Relaxed surfaces of BaSe6Sc8As4 (Cmcm)

Miller indices refer to the conventional cell with roughly a = 3.9 Å, b = 12.8 Å, c = 33.7 Å. A slab's termination, or an adsorbate's site, needn't be the most stable one. Unless it was free, the lattice is the bulk crystal's, which may come from another functional.

A (001) slab with As4Sc8Se5 beyond the crystal's formula (As12Ba2Sc24Se17), relaxed in r2SCAN:
55
Lattice="3.9303 0 0 1.9652 6.4452 0 0 0 62.1906" pbc="T T F"
Se 3.93 0.998 7.797
Sc 3.93 5.978 8.72
Se 1.965 4.079 9.308
Sc 3.93 2.278 10.168
As 1.965 0.587 11.079
Sc 1.965 5.239 11.844
As 3.93 3.514 12.629
Sc 1.965 1.845 13.464
Se 0 0 14.302
Sc 3.93 4.612 15.138
As 1.965 2.919 15.946
Sc 3.93 1.185 16.771
As 3.93 5.902 17.576
Sc 1.965 4.176 18.32
Se 3.93 2.38 19.291
Sc 1.965 0.595 20.126
Se 1.965 5.331 20.702
Se 1.965 1.291 22.696
Ba 3.93 3.756 22.698
Se 1.965 5.33 24.694
Sc 1.965 0.595 25.269
Se 3.93 2.379 26.103
Sc 1.965 4.171 27.079
As 3.93 5.904 27.812
Sc 3.93 1.185 28.624
As 1.965 2.913 29.458
Sc 3.93 4.617 30.239
Se 0 0 31.095
Sc 1.965 1.828 31.952
As 3.93 3.532 32.732
Sc 1.965 5.26 33.567
As 1.965 0.541 34.378
Sc 3.93 2.274 35.112
Se 1.965 4.066 36.087
Sc 3.93 5.85 36.922
Se 3.93 1.116 37.496
Ba 1.965 2.689 39.492
Se 3.93 5.155 39.494
Se 3.93 1.114 41.489
Sc 3.93 5.85 42.065
Se 1.965 4.065 42.9
Sc 3.93 2.269 43.871
As 1.965 0.543 44.614
Sc 1.965 5.26 45.419
As 3.93 3.526 46.245
Sc 1.965 1.833 47.052
Se 0 0 47.889
Sc 3.93 4.6 48.726
As 1.965 2.931 49.561
Sc 3.93 1.207 50.346
As 3.93 5.858 51.111
Sc 1.965 4.168 52.023
Se 3.93 2.366 52.882
Sc 1.965 0.467 53.47
Se 1.965 5.447 54.393

A (001) slab with Ba2Sc4Se8 beyond the crystal's formula (As16Ba6Sc36Se32), relaxed in r2SCAN:
90
Lattice="6.7382 0 0 -2.2925 7.5189 0 0 0 56.203" pbc="T T F"
Se 2.135 0.738 7.99
Se 4.939 3.592 8.645
Sc 0.044 1.792 8.949
Sc -1.152 6.086 8.947
Se 3.22 7.068 8.949
Ba 3.677 1.186 10.995
Ba 2.651 4.867 11.169
Se 0.721 2.304 11.369
Se -0.34 6.04 11.381
Se 4.513 3.416 13.285
Se 3.35 7.196 13.254
Sc -0.022 2.039 13.917
Sc -1.17 5.813 13.917
Se 2.255 0.686 14.734
Se 1.11 4.445 14.726
Sc 3.388 3.085 15.676
Sc 2.246 6.847 15.664
As 5.62 1.711 16.424
As 4.473 5.471 16.421
Sc 1.115 0.337 17.233
Sc -0.031 4.098 17.232
As 2.195 2.722 18.067
As 1.051 6.482 18.061
Sc 4.395 1.338 18.847
Sc 3.249 5.099 18.847
Se 5.572 3.752 19.703
Se 4.425 7.511 19.705
Sc 1.157 2.406 20.558
Sc 0.012 6.165 20.556
As 3.36 1.023 21.341
As 2.213 4.782 21.341
Sc 4.44 3.407 22.174
Sc 3.294 7.166 22.175
As -0.074 2.031 22.986
As -1.22 5.79 22.985
Sc 2.156 0.656 23.72
Sc 1.01 4.416 23.72
Se 3.298 3.059 24.695
Se 2.151 6.818 24.695
Sc 5.578 1.7 25.53
Sc 4.432 5.459 25.53
Se 1.049 0.318 26.104
Se -0.097 4.078 26.104
Se 4.913 1.497 28.102
Ba 1.981 2.657 28.102
Se 3.767 5.256 28.102
Ba 0.835 6.416 28.102
Se 1.049 0.318 30.099
Se -0.097 4.078 30.099
Sc 5.578 1.7 30.673
Sc 4.432 5.459 30.673
Se 3.298 3.059 31.508
Se 2.151 6.818 31.508
Sc 2.156 0.656 32.483
Sc 1.01 4.416 32.484
As -0.074 2.031 33.217
As -1.22 5.79 33.218
Sc 4.44 3.407 34.029
Sc 3.294 7.166 34.028
As 3.36 1.023 34.862
As 2.213 4.782 34.862
Sc 1.157 2.406 35.645
Sc 0.012 6.165 35.647
Se 5.572 3.752 36.5
Se 4.425 7.511 36.498
Sc 4.395 1.338 37.356
Sc 3.249 5.099 37.356
As 2.195 2.722 38.136
As 1.051 6.482 38.142
Sc 1.115 0.337 38.97
Sc -0.031 4.098 38.971
As 5.62 1.711 39.779
As 4.473 5.471 39.782
Sc 3.388 3.085 40.527
Sc 2.246 6.847 40.539
Se 2.255 0.686 41.469
Se 1.11 4.445 41.477
Sc -0.022 2.039 42.287
Sc -1.17 5.813 42.286
Se 4.513 3.416 42.918
Se 3.35 7.196 42.949
Se 0.721 2.304 44.834
Se -0.34 6.04 44.822
Ba 2.651 4.867 45.034
Ba 3.677 1.186 45.208
Sc 0.044 1.792 47.254
Sc -1.152 6.086 47.256
Se 3.22 7.068 47.254
Se 4.939 3.592 47.558
Se 2.135 0.738 48.213

A (001) slab with Ba2Sc6Se10 beyond the crystal's formula (As16Ba6Sc38Se34), relaxed in r2SCAN:
94
Lattice="6.7382 0 0 -2.2925 7.5189 0 0 0 58.1546" pbc="T T F"
Sc 2.869 2.99 8.275
Se 0.912 4.396 8.732
Se 2.242 0.657 8.78
Sc 0.168 1.982 9.917
Sc -1.02 5.972 9.893
Se 3.407 7.174 9.874
Se 4.612 3.476 10.012
Ba 3.749 1.119 12.127
Ba 2.57 4.916 12.126
Se -0.392 6.047 12.327
Se 0.77 2.286 12.351
Se 4.529 3.437 14.243
Se 3.386 7.193 14.257
Sc -0.015 2.049 14.943
Sc -1.164 5.808 14.948
Se 2.276 0.692 15.696
Se 1.129 4.454 15.695
Sc 3.405 3.091 16.651
Sc 2.258 6.851 16.657
As 5.634 1.718 17.409
As 4.488 5.476 17.409
Sc 1.134 0.345 18.214
Sc -0.013 4.104 18.214
As 2.213 2.729 19.04
As 1.065 6.488 19.043
Sc 4.411 1.345 19.826
Sc 3.265 5.104 19.826
Se 5.588 3.758 20.682
Se 4.441 7.517 20.682
Sc 1.175 2.413 21.53
Sc 0.028 6.172 21.532
As 3.374 1.029 22.319
As 2.228 4.788 22.319
Sc 4.455 3.413 23.149
Sc 3.309 7.173 23.149
As -0.058 2.037 23.961
As -1.205 5.796 23.962
Sc 2.17 0.662 24.696
Sc 1.024 4.421 24.696
Se 3.313 3.065 25.67
Se 2.167 6.824 25.67
Sc 5.593 1.705 26.506
Sc 4.446 5.465 26.506
Se 1.064 0.324 27.08
Se -0.082 4.084 27.08
Se 4.928 1.502 29.077
Ba 1.996 2.663 29.077
Se 3.782 5.262 29.077
Ba 0.85 6.422 29.077
Se 1.064 0.324 31.075
Se -0.082 4.084 31.075
Sc 5.593 1.705 31.648
Sc 4.446 5.465 31.648
Se 3.313 3.065 32.484
Se 2.167 6.824 32.484
Sc 2.17 0.662 33.459
Sc 1.024 4.421 33.459
As -0.058 2.037 34.193
As -1.205 5.796 34.193
Sc 4.455 3.413 35.005
Sc 3.309 7.173 35.005
As 3.374 1.029 35.836
As 2.228 4.788 35.836
Sc 1.175 2.413 36.624
Sc 0.028 6.172 36.623
Se 5.588 3.758 37.473
Se 4.441 7.517 37.473
Sc 4.411 1.345 38.328
Sc 3.265 5.104 38.329
As 2.213 2.729 39.115
As 1.065 6.488 39.112
Sc 1.134 0.345 39.941
Sc -0.013 4.104 39.941
As 5.634 1.718 40.746
As 4.488 5.476 40.745
Sc 3.405 3.091 41.503
Sc 2.258 6.851 41.497
Se 2.276 0.692 42.459
Se 1.129 4.454 42.46
Sc -0.015 2.049 43.212
Sc -1.164 5.808 43.207
Se 4.529 3.437 43.912
Se 3.386 7.193 43.898
Se 0.77 2.286 45.803
Se -0.392 6.047 45.828
Ba 3.749 1.119 46.027
Ba 2.57 4.916 46.029
Se 4.612 3.476 48.143
Sc 0.168 1.982 48.237
Sc -1.02 5.972 48.261
Se 3.407 7.174 48.28
Se 2.242 0.657 49.375
Se 0.912 4.396 49.423
Sc 2.869 2.99 49.879
